Relaxed structures from a DFT study of interstitial B at the 30° Shockley partial in Si (Fd-3m)

They can include metastable forms and reference structures, such as a clean host or a free molecule. Learned potentials proposed many of the starting structures, and made any amorphous part.

The defect in the perfect supercell (BSi576, net moment 1 μB), relaxed in r2SCAN:
577
Lattice="20.0042 -18.8602 0 20.0042 18.8602 0 0 0 15.3993" pbc="T T T"
Si 20.005 -18.854 0.003
Si 20.007 -16.498 0.003
Si 22.23 -15.711 0.002
Si 15.561 -13.359 0.004
Si 22.233 -13.354 0.002
Si 17.784 -12.573 0.004
Si 24.456 -12.566 0
Si 11.116 -10.214 0.003
Si 17.784 -10.215 0.003
Si 24.458 -10.209 0.003
Si 13.339 -9.428 0.003
Si 20.008 -9.43 0.004
Si 13.338 -7.071 0.003
Si 20.006 -7.073 0.004
Si 26.646 -7.067 0.025
Si 8.892 -6.283 0.002
Si 15.56 -6.285 0.003
Si 22.228 -6.284 0.008
Si 8.891 -3.926 0.002
Si 15.559 -3.928 0.002
Si 22.226 -3.927 0.007
Si 28.884 -3.893 0.038
Si 35.567 -3.905 0.005
Si 4.445 -3.139 0.002
Si 11.114 -3.14 0.002
Si 17.782 -3.143 0.003
Si 24.448 -3.138 0.012
Si 31.106 -3.111 0.03
Si 4.447 -0.781 0.002
Si 11.114 -0.782 0.001
Si 17.783 -0.786 0
Si 24.449 -0.781 0.008
Si 31.109 -0.764 0.025
Si 37.786 -0.778 0.005
Si 6.669 0.007 0.001
Si 13.337 0.004 -0.001
Si 20.005 0.002 0.003
Si 26.671 0.007 0.012
Si 33.336 0.001 0.01
Si 6.672 2.366 0
Si 20.006 2.359 -0.001
Si 26.673 2.363 0.007
Si 33.342 2.358 0.007
Si 22.228 3.146 0.002
Si 28.896 3.146 0.008
Si 35.563 3.144 0.005
Si 28.897 5.504 0.005
Si 24.452 6.291 0.002
Si 31.12 6.289 0.005
Si 24.452 8.648 -0.001
Si 26.675 9.434 0.002
Si 26.673 11.791 0.002
Si 13.229 11.968 0.015
Si 22.224 12.578 0
Si 22.226 14.935 0.002
Si 17.785 15.729 0.004
Si 28.847 -6.244 0.09
Si 18.894 -15.714 1.929
Si 18.896 -13.357 1.929
Si 25.564 -13.354 1.926
Si 14.45 -12.572 1.929
Si 21.119 -12.571 1.928
Si 14.45 -10.215 1.928
Si 21.119 -10.214 1.929
Si 27.782 -10.209 1.927
Si 10.005 -9.428 1.928
Si 16.673 -9.429 1.929
Si 23.342 -9.427 1.929
Si 30.004 -9.428 1.928
Si 10.004 -7.07 1.927
Si 16.672 -7.072 1.928
Si 23.329 -7.069 1.939
Si 12.227 -6.284 1.928
Si 18.895 -6.288 1.929
Si 5.557 -3.925 1.926
Si 12.225 -3.927 1.927
Si 18.895 -3.932 1.927
Si 25.552 -3.921 1.942
Si 7.78 -3.138 1.926
Si 14.448 -3.142 1.926
Si 21.116 -3.142 1.931
Si 34.445 -3.138 1.936
Si 1.11 -0.783 1.928
Si 7.781 -0.78 1.926
Si 14.448 -0.784 1.923
Si 21.117 -0.785 1.928
Si 27.777 -0.768 1.945
Si 34.449 -0.781 1.935
Si 3.333 0.004 1.927
Si 10.003 0.008 1.924
Si 16.672 0 1.923
Si 23.339 0.003 1.932
Si 30 0.015 1.949
Si 36.673 0.003 1.931
Si 3.335 2.361 1.927
Si 10.004 2.367 1.922
Si 16.672 2.358 1.917
Si 23.341 2.36 1.927
Si 30.004 2.368 1.939
Si 36.675 2.36 1.931
Si 5.558 3.148 1.926
Si 18.895 3.145 1.922
Si 25.562 3.148 1.931
Si 32.23 3.145 1.933
Si 12.227 3.155 1.919
Si 12.228 5.515 1.915
Si 18.895 5.503 1.917
Si 25.564 5.505 1.927
Si 32.231 5.503 1.93
Si 7.782 6.294 1.924
Si 14.443 6.319 1.897
Si 21.118 6.29 1.922
Si 27.787 6.29 1.93
Si 21.118 8.647 1.919
Si 27.787 8.647 1.927
Si 14.436 8.689 1.867
Si 16.665 9.439 1.911
Si 23.34 9.434 1.923
Si 16.634 11.795 1.902
Si 23.338 11.792 1.923
Si 18.869 12.578 1.911
Si 25.561 12.577 1.926
Si 18.89 14.935 1.927
Si 21.114 15.72 1.927
Si 29.981 -7.07 1.975
Si 25.547 -6.278 1.951
Si 32.181 -6.245 1.999
Si 32.21 -3.893 1.957
Si 27.769 -3.122 1.956
Si 11.114 -0.781 3.849
Si 17.786 -0.793 3.844
Si 13.337 0.004 3.847
Si 13.338 2.363 3.842
Si 20.008 2.357 3.845
Si 8.892 3.149 3.849
Si 15.559 3.151 3.835
Si 8.893 5.507 3.848
Si 15.556 5.513 3.82
Si 22.232 5.502 3.845
Si 11.116 6.292 3.844
Si 17.781 6.292 3.838
Si 11.117 8.649 3.845
Si 24.455 8.648 3.846
Si 17.783 8.651 3.832
Si 13.34 9.433 3.817
Si 20.006 9.434 3.841
Si 19.992 11.792 3.836
Si 26.675 11.791 3.85
Si 15.556 12.58 3.846
Si 22.219 12.577 3.844
Si 20.005 -16.5 3.854
Si 22.228 -15.714 3.853
Si 15.561 -13.357 3.855
Si 22.229 -13.357 3.853
Si 17.784 -12.571 3.854
Si 24.452 -12.57 3.852
Si 11.116 -10.214 3.853
Si 17.784 -10.214 3.854
Si 24.45 -10.213 3.855
Si 13.339 -9.428 3.853
Si 20.007 -9.429 3.855
Si 26.672 -9.426 3.856
Si 13.338 -7.071 3.853
Si 20.002 -7.072 3.858
Si 26.661 -7.069 3.872
Si 8.893 -6.283 3.851
Si 15.561 -6.286 3.854
Si 22.222 -6.284 3.864
Si 28.878 -6.277 3.893
Si 8.891 -3.925 3.851
Si 15.56 -3.929 3.851
Si 22.223 -3.926 3.859
Si 28.889 -3.918 3.872
Si 35.56 -3.924 3.857
Si 4.445 -3.14 3.851
Si 11.114 -3.139 3.851
Si 17.784 -3.148 3.85
Si 24.444 -3.137 3.866
Si 31.109 -3.124 3.886
Si 4.445 -0.782 3.852
Si 24.447 -0.78 3.861
Si 31.113 -0.77 3.873
Si 37.785 -0.783 3.855
Si 0 0.003 3.854
Si 6.668 0.004 3.851
Si 20.006 0 3.851
Si 26.668 0.011 3.868
Si 33.339 0.005 3.862
Si 6.669 2.362 3.851
Si 26.671 2.367 3.86
Si 33.341 2.362 3.859
Si 22.23 3.145 3.851
Si 35.564 3.146 3.856
Si 28.894 3.151 3.864
Si 28.896 5.507 3.858
Si 24.453 6.291 3.85
Si 31.12 6.289 3.856
Si 26.677 9.433 3.851
Si 13.338 11.788 3.865
Si 22.226 14.934 3.851
Si 17.78 15.72 3.853
Si 14.453 8.64 5.736
Si 18.894 -15.715 5.779
Si 18.895 -13.357 5.779
Si 25.563 -13.356 5.777
Si 14.45 -12.572 5.78
Si 21.118 -12.571 5.779
Si 14.45 -10.214 5.779
Si 21.117 -10.214 5.78
Si 27.786 -10.212 5.778
Si 10.005 -9.428 5.778
Si 16.672 -9.429 5.779
Si 23.34 -9.427 5.782
Si 10.002 -7.07 5.777
Si 16.672 -7.071 5.781
Si 23.335 -7.07 5.788
Si 30.005 -7.07 5.803
Si 12.225 -6.285 5.777
Si 18.895 -6.286 5.784
Si 25.555 -6.282 5.796
Si 32.226 -6.285 5.78
Si 5.556 -3.926 5.776
Si 12.225 -3.927 5.776
Si 18.893 -3.929 5.779
Si 25.558 -3.924 5.79
Si 32.228 -3.926 5.799
Si 7.779 -3.14 5.776
Si 14.448 -3.143 5.775
Si 21.114 -3.141 5.783
Si 27.78 -3.137 5.796
Si 34.451 -3.141 5.785
Si 1.111 -0.783 5.778
Si 7.779 -0.782 5.776
Si 14.448 -0.786 5.771
Si 21.116 -0.784 5.779
Si 27.782 -0.779 5.79
Si 34.451 -0.783 5.785
Si 3.334 0.003 5.777
Si 10.002 0.003 5.775
Si 16.674 -0.009 5.765
Si 23.337 0.004 5.784
Si 30.004 0.008 5.799
Si 36.674 0.002 5.781
Si 16.678 2.345 5.751
Si 3.335 2.36 5.777
Si 10.003 2.361 5.773
Si 23.339 2.362 5.779
Si 30.006 2.364 5.79
Si 36.675 2.359 5.781
Si 5.558 3.147 5.776
Si 12.227 3.144 5.769
Si 18.896 3.142 5.767
Si 32.23 3.146 5.785
Si 25.561 3.152 5.783
Si 12.228 5.501 5.766
Si 18.899 5.5 5.759
Si 25.562 5.508 5.778
Si 32.231 5.503 5.782
Si 7.782 6.29 5.775
Si 14.453 6.282 5.753
Si 21.12 6.288 5.767
Si 27.786 6.29 5.783
Si 21.126 8.646 5.761
Si 27.787 8.647 5.779
Si 10.005 9.433 5.772
Si 16.675 9.43 5.759
Si 23.345 9.434 5.77
Si 16.673 11.787 5.766
Si 23.339 11.791 5.767
Si 18.895 12.575 5.769
Si 25.561 12.577 5.772
Si 18.892 14.933 5.777
Si 21.115 15.719 5.777
Si 20.005 -16.501 7.704
Si 22.228 -15.714 7.703
Si 15.561 -13.358 7.705
Si 22.23 -13.357 7.704
Si 17.784 -12.572 7.705
Si 24.452 -12.57 7.703
Si 11.115 -10.214 7.704
Si 17.784 -10.214 7.705
Si 24.453 -10.213 7.705
Si 13.338 -9.428 7.704
Si 20.007 -9.428 7.706
Si 26.676 -9.427 7.706
Si 13.336 -7.071 7.703
Si 20.009 -7.071 7.71
Si 26.674 -7.069 7.718
Si 8.89 -6.284 7.701
Si 15.559 -6.285 7.704
Si 22.233 -6.284 7.716
Si 28.895 -6.282 7.73
Si 8.89 -3.926 7.701
Si 15.558 -3.927 7.702
Si 22.227 -3.927 7.708
Si 28.895 -3.925 7.719
Si 35.563 -3.93 7.707
Si 4.444 -3.14 7.702
Si 11.113 -3.142 7.701
Si 17.781 -3.143 7.702
Si 24.448 -3.14 7.713
Si 31.119 -3.146 7.729
Si 4.445 -0.783 7.702
Si 11.113 -0.785 7.699
Si 17.782 -0.786 7.697
Si 24.45 -0.782 7.71
Si 31.118 -0.787 7.72
Si 37.785 -0.785 7.706
Si -0.001 0.001 7.704
Si 6.668 0.003 7.701
Si 13.336 -0.002 7.697
Si 20.004 0.002 7.702
Si 26.671 0.009 7.713
Si 33.34 0 7.712
Si 6.669 2.361 7.701
Si 13.339 2.354 7.692
Si 20.005 2.359 7.696
Si 26.672 2.365 7.707
Si 33.341 2.358 7.709
Si 8.892 3.146 7.699
Si 15.571 3.113 7.675
Si 22.227 3.147 7.701
Si 28.898 3.142 7.717
Si 35.564 3.144 7.707
Si 8.893 5.504 7.699
Si 15.582 5.458 7.654
Si 22.229 5.504 7.696
Si 28.898 5.501 7.709
Si 11.117 6.285 7.692
Si 17.791 6.279 7.685
Si 24.451 6.292 7.702
Si 31.12 6.288 7.707
Si 11.12 8.642 7.689
Si 17.803 8.637 7.674
Si 24.453 8.649 7.698
Si 13.345 9.416 7.659
Si 20.02 9.429 7.685
Si 26.675 9.434 7.702
Si 13.345 11.777 7.684
Si 20.018 11.786 7.686
Si 26.67 11.792 7.7
Si 15.563 12.572 7.693
Si 22.235 12.576 7.694
Si 22.226 14.934 7.702
Si 17.781 15.717 7.704
Si 14.515 8.543 9.503
Si 18.893 -15.716 9.63
Si 18.896 -13.358 9.63
Si 25.564 -13.355 9.627
Si 14.449 -12.574 9.63
Si 21.12 -12.571 9.629
Si 14.449 -10.216 9.629
Si 21.12 -10.213 9.63
Si 27.788 -10.212 9.631
Si 10.004 -9.427 9.628
Si 16.672 -9.429 9.629
Si 23.343 -9.426 9.631
Si 10.001 -7.07 9.627
Si 16.671 -7.071 9.629
Si 23.354 -7.069 9.642
Si 12.224 -6.284 9.627
Si 18.893 -6.286 9.631
Si 32.222 -6.29 9.588
Si 5.556 -3.926 9.627
Si 12.224 -3.927 9.626
Si 18.893 -3.928 9.628
Si 25.562 -3.925 9.638
Si 7.779 -3.14 9.626
Si 14.447 -3.142 9.626
Si 21.115 -3.141 9.632
Si 27.78 -3.13 9.636
Si 34.45 -3.149 9.635
Si 1.11 -0.785 9.629
Si 7.779 -0.783 9.626
Si 14.448 -0.784 9.624
Si 21.115 -0.783 9.628
Si 27.783 -0.776 9.636
Si 34.45 -0.79 9.637
Si 3.333 0.002 9.628
Si 10.002 0.002 9.625
Si 16.672 -0.002 9.623
Si 23.337 0.004 9.632
Si 36.673 -0.002 9.632
Si 30.011 2.347 9.642
Si 3.335 2.36 9.628
Si 10.003 2.359 9.624
Si 16.674 2.353 9.616
Si 23.338 2.362 9.627
Si 36.675 2.356 9.631
Si 5.558 3.147 9.627
Si 12.226 3.139 9.619
Si 18.895 3.143 9.621
Si 25.561 3.148 9.632
Si 32.23 3.142 9.635
Si 12.232 5.494 9.612
Si 18.898 5.5 9.616
Si 25.562 5.506 9.627
Si 32.231 5.5 9.631
Si 14.476 6.212 9.573
Si 7.783 6.291 9.626
Si 21.119 6.289 9.621
Si 27.785 6.291 9.63
Si 21.122 8.646 9.617
Si 27.785 8.648 9.627
Si 10.009 9.425 9.617
Si 16.698 9.415 9.595
Si 23.342 9.434 9.623
Si 16.696 11.775 9.6
Si 23.337 11.791 9.625
Si 18.911 12.57 9.61
Si 25.56 12.577 9.627
Si 18.889 14.928 9.628
Si 21.112 15.718 9.628
Si 30.008 -7.077 9.654
Si 25.582 -6.282 9.653
Si 32.229 -3.933 9.659
Si 30.014 -0.017 9.655
Si 13.482 11.651 11.318
Si 13.42 9.304 11.402
Si 17.783 -0.786 11.55
Si 13.337 0.002 11.549
Si 13.338 2.36 11.546
Si 20.006 2.359 11.548
Si 15.563 3.138 11.543
Si 15.567 5.493 11.533
Si 22.229 5.504 11.548
Si 11.119 6.285 11.539
Si 17.787 6.285 11.541
Si 11.141 8.644 11.524
Si 17.792 8.642 11.534
Si 24.452 8.648 11.549
Si 20.011 9.432 11.542
Si 20.001 11.789 11.549
Si 15.614 12.57 11.53
Si 20.005 -16.502 11.554
Si 22.228 -15.714 11.553
Si 15.56 -13.361 11.555
Si 22.233 -13.355 11.554
Si 17.783 -12.574 11.554
Si 24.457 -12.566 11.553
Si 11.115 -10.214 11.553
Si 17.784 -10.216 11.554
Si 24.459 -10.207 11.554
Si 13.338 -9.428 11.553
Si 20.007 -9.429 11.554
Si 26.683 -9.421 11.559
Si 13.336 -7.071 11.552
Si 20.006 -7.072 11.555
Si 26.708 -7.065 11.584
Si 8.891 -6.283 11.552
Si 15.559 -6.285 11.553
Si 22.229 -6.284 11.558
Si 28.936 -6.252 11.594
Si 8.891 -3.926 11.552
Si 15.559 -3.928 11.552
Si 22.227 -3.927 11.557
Si 28.893 -3.906 11.559
Si 35.547 -3.934 11.566
Si 31.132 -3.191 11.614
Si 4.445 -3.14 11.552
Si 11.113 -3.14 11.551
Si 17.782 -3.143 11.553
Si 24.449 -3.139 11.561
Si 4.446 -0.782 11.552
Si 11.114 -0.783 11.55
Si 24.449 -0.781 11.557
Si 31.127 -0.82 11.584
Si 37.781 -0.79 11.557
Si 6.669 0.005 11.552
Si 20.005 0.002 11.552
Si 26.672 0.005 11.562
Si 33.337 -0.008 11.563
Si 6.67 2.363 11.552
Si 26.673 2.362 11.557
Si 33.34 2.352 11.559
Si 8.893 3.149 11.55
Si 22.228 3.146 11.552
Si 28.896 3.146 11.558
Si 35.562 3.14 11.556
Si 8.895 5.507 11.55
Si 28.897 5.504 11.554
Si 24.451 6.291 11.552
Si 31.119 6.289 11.555
Si 26.674 9.434 11.552
Si 26.672 11.791 11.552
Si 22.224 12.577 11.551
Si 22.226 14.934 11.552
Si 17.771 15.711 11.556
Si 20 18.86 11.555
Si 12.345 11.001 13.276
Si 14.462 8.642 13.43
Si 18.887 -15.723 13.478
Si 18.892 -13.363 13.478
Si 25.579 -13.34 13.476
Si 14.449 -12.572 13.479
Si 21.116 -12.574 13.477
Si 14.45 -10.215 13.478
Si 21.119 -10.216 13.478
Si 27.828 -10.168 13.471
Si 10.004 -9.427 13.478
Si 16.672 -9.429 13.478
Si 23.342 -9.428 13.479
Si 30.091 -9.32 13.461
Si 10.003 -7.07 13.477
Si 16.672 -7.071 13.478
Si 23.34 -7.07 13.482
Si 12.226 -6.284 13.477
Si 18.894 -6.286 13.479
Si 25.562 -6.279 13.489
Si 5.557 -3.925 13.476
Si 12.225 -3.927 13.476
Si 18.894 -3.929 13.478
Si 25.56 -3.923 13.487
Si 34.399 -3.194 13.492
Si 7.78 -3.139 13.476
Si 14.448 -3.141 13.476
Si 21.116 -3.141 13.48
Si 27.782 -3.137 13.493
Si 1.112 -0.781 13.478
Si 7.78 -0.781 13.476
Si 14.448 -0.784 13.474
Si 21.116 -0.784 13.478
Si 27.783 -0.78 13.488
Si 34.427 -0.822 13.485
Si 3.336 0.007 13.477
Si 10.003 0.005 13.475
Si 16.672 0 13.474
Si 23.338 0.004 13.481
Si 30.006 0.003 13.49
Si 36.655 -0.02 13.481
Si 36.666 2.344 13.48
Si 3.34 2.366 13.477
Si 10.004 2.363 13.474
Si 16.673 2.357 13.47
Si 23.339 2.361 13.477
Si 30.007 2.36 13.482
Si 12.227 3.15 13.471
Si 18.895 3.145 13.473
Si 25.561 3.148 13.48
Si 32.23 3.144 13.482
Si 5.564 3.158 13.476
Si 12.228 5.508 13.47
Si 18.896 5.502 13.469
Si 25.563 5.505 13.477
Si 32.231 5.502 13.479
Si 7.799 6.323 13.473
Si 14.455 6.283 13.46
Si 21.118 6.289 13.472
Si 27.786 6.29 13.479
Si 21.118 8.647 13.47
Si 27.786 8.647 13.477
Si 16.68 9.425 13.459
Si 23.34 9.434 13.474
Si 16.661 11.783 13.48
Si 23.337 11.791 13.475
Si 18.886 12.576 13.476
Si 25.561 12.577 13.476
Si 18.891 14.934 13.478
Si 21.115 15.72 13.476
Si 30.046 -6.893 13.59
Si 32.181 -4.066 13.566
B 31.955 -6.034 13.946
Si 13.307 9.539 15.307
Si 26.682 -9.423 15.397
Si 13.337 2.362 15.396
Si 15.56 3.146 15.393
Si 8.894 3.156 15.397
Si 8.896 5.516 15.396
Si 15.561 5.504 15.388
Si 22.229 5.504 15.398
Si 11.116 6.307 15.394
Si 17.783 6.289 15.392
Si 17.782 8.647 15.391
Si 11.116 8.668 15.393
Si 20.005 9.433 15.393
Si 20.001 11.79 15.397
Si 15.513 12.609 15.377
